Relaxed structures from a DFT study of CHCN adsorbed on Hf/N-terminated HfN(100)

They can include metastable forms and reference structures, such as a clean host or a free molecule. Learned potentials proposed many of the starting structures, and made any amorphous part.

A slab (C2HHf40N41), relaxed in rev-vdW-DF2 with the first 40 atoms held:
84
Lattice="10.1277 0 0 0 10.1277 0 0 0 22.5" pbc="T T F"
N 0.01 0 6
Hf 5.074 0 6
N 3.048 1.013 6
Hf 8.112 1.013 6
Hf 1.023 2.026 6
N 6.087 2.026 6
Hf 4.061 3.038 6
N 9.125 3.038 6
N 2.035 4.051 6
Hf 7.099 4.051 6
Hf 0.01 5.064 6
N 5.074 5.064 6
Hf 3.048 6.077 6
N 8.112 6.077 6
N 1.023 7.089 6
Hf 6.087 7.089 6
N 4.061 8.102 6
Hf 9.125 8.102 6
Hf 2.035 9.115 6
N 7.099 9.115 6
Hf 0.01 0 8.265
N 5.074 0 8.265
Hf 3.048 1.013 8.265
N 8.112 1.013 8.265
N 1.023 2.026 8.265
Hf 6.087 2.026 8.265
N 4.061 3.038 8.265
Hf 9.125 3.038 8.265
Hf 2.035 4.051 8.265
N 7.099 4.051 8.265
N 0.01 5.064 8.265
Hf 5.074 5.064 8.265
N 3.048 6.077 8.265
Hf 8.112 6.077 8.265
Hf 1.023 7.089 8.265
N 6.087 7.089 8.265
Hf 4.061 8.102 8.265
N 9.125 8.102 8.265
N 2.035 9.115 8.265
Hf 7.099 9.115 8.265
Hf 5.059 0.008 10.522
Hf 8.117 1.01 10.529
Hf 1.057 2.039 10.518
Hf 4.026 3.028 10.518
Hf 7.096 4.053 10.53
Hf 0.029 5.053 10.523
Hf 3.034 6.054 10.522
Hf 6.086 7.092 10.53
Hf 9.123 8.097 10.528
Hf 2.048 9.133 10.52
N 0.019 0.008 10.564
N 3.05 1.012 10.601
N 6.077 2.028 10.566
N 9.136 3.034 10.569
N 2.034 4.051 10.587
N 5.066 5.054 10.567
N 8.119 6.071 10.553
N 1.026 7.094 10.565
N 4.057 8.096 10.564
N 7.093 9.118 10.552
N 1.007 2.019 12.746
Hf 6.101 2.023 12.708
N 4.08 3.038 12.747
Hf 9.119 3.039 12.714
Hf 5.08 5.065 12.713
Hf 8.104 6.077 12.707
Hf 1.014 7.096 12.706
Hf 4.07 8.095 12.706
Hf 7.106 9.11 12.705
Hf -0.001 10.121 12.706
N 0.005 5.068 12.821
N 3.05 6.084 12.818
N 2.034 9.108 12.817
N 5.078 10.123 12.82
N 8.117 1.011 12.857
N 7.097 4.049 12.857
N 6.083 7.09 12.86
N 9.127 8.098 12.86
Hf 3.053 1.002 12.954
Hf 2.028 4.069 12.978
N 2.93 1.356 15.044
C 2.134 3.761 15.197
C 2.551 2.501 15.255
H 1.93 4.375 16.072

A slab (C2HHf40N41), relaxed in rev-vdW-DF2 with the first 40 atoms held:
84
Lattice="10.1277 0 0 0 10.1277 0 0 0 22.5" pbc="T T F"
N 0.01 0 6
Hf 5.074 0 6
N 3.048 1.013 6
Hf 8.112 1.013 6
Hf 1.023 2.026 6
N 6.087 2.026 6
Hf 4.061 3.038 6
N 9.125 3.038 6
N 2.035 4.051 6
Hf 7.099 4.051 6
Hf 0.01 5.064 6
N 5.074 5.064 6
Hf 3.048 6.077 6
N 8.112 6.077 6
N 1.023 7.089 6
Hf 6.087 7.089 6
N 4.061 8.102 6
Hf 9.125 8.102 6
Hf 2.035 9.115 6
N 7.099 9.115 6
Hf 0.01 0 8.265
N 5.074 0 8.265
Hf 3.048 1.013 8.265
N 8.112 1.013 8.265
N 1.023 2.026 8.265
Hf 6.087 2.026 8.265
N 4.061 3.038 8.265
Hf 9.125 3.038 8.265
Hf 2.035 4.051 8.265
N 7.099 4.051 8.265
N 0.01 5.064 8.265
Hf 5.074 5.064 8.265
N 3.048 6.077 8.265
Hf 8.112 6.077 8.265
Hf 1.023 7.089 8.265
N 6.087 7.089 8.265
Hf 4.061 8.102 8.265
N 9.125 8.102 8.265
N 2.035 9.115 8.265
Hf 7.099 9.115 8.265
Hf 8.117 0.999 10.515
Hf 1.016 2.009 10.539
Hf 4.053 3.037 10.536
Hf 7.105 4.071 10.524
Hf 10.125 5.064 10.519
Hf 3.061 6.071 10.525
Hf 6.113 7.095 10.53
Hf 9.112 8.103 10.484
Hf 2.017 9.129 10.533
Hf 5.078 10.124 10.529
N 3.045 1.011 10.564
N 6.092 2.031 10.565
N 9.12 3.034 10.568
N 2.025 4.048 10.555
N 5.085 5.069 10.555
N 8.116 6.076 10.599
N 1.025 7.088 10.555
N 4.064 8.101 10.568
N 7.103 9.118 10.598
N -0.001 10.121 10.626
N 9.182 8.039 12.594
Hf 3.029 1.011 12.724
N 8.091 1.086 12.749
Hf 6.069 2.035 12.705
Hf 9.131 3.043 12.711
Hf 2.046 4.051 12.704
Hf 5.067 5.063 12.709
Hf 1.046 7.073 12.692
Hf 4.069 8.103 12.713
N 7.105 4.069 12.84
N 0.02 5.054 12.819
N 6.085 7.102 12.816
Hf 7.12 9.16 12.85
N 5.077 0.002 12.86
N 1.002 2.006 12.859
N 4.055 3.035 12.867
N 3.056 6.075 12.856
Hf 8.13 6.098 12.921
N 2.014 9.107 12.858
Hf 10.049 10.072 12.908
C 8.548 9.327 14.825
N 8.408 6.781 15.005
C 8.461 7.992 15.071
H 8.271 10.029 15.619
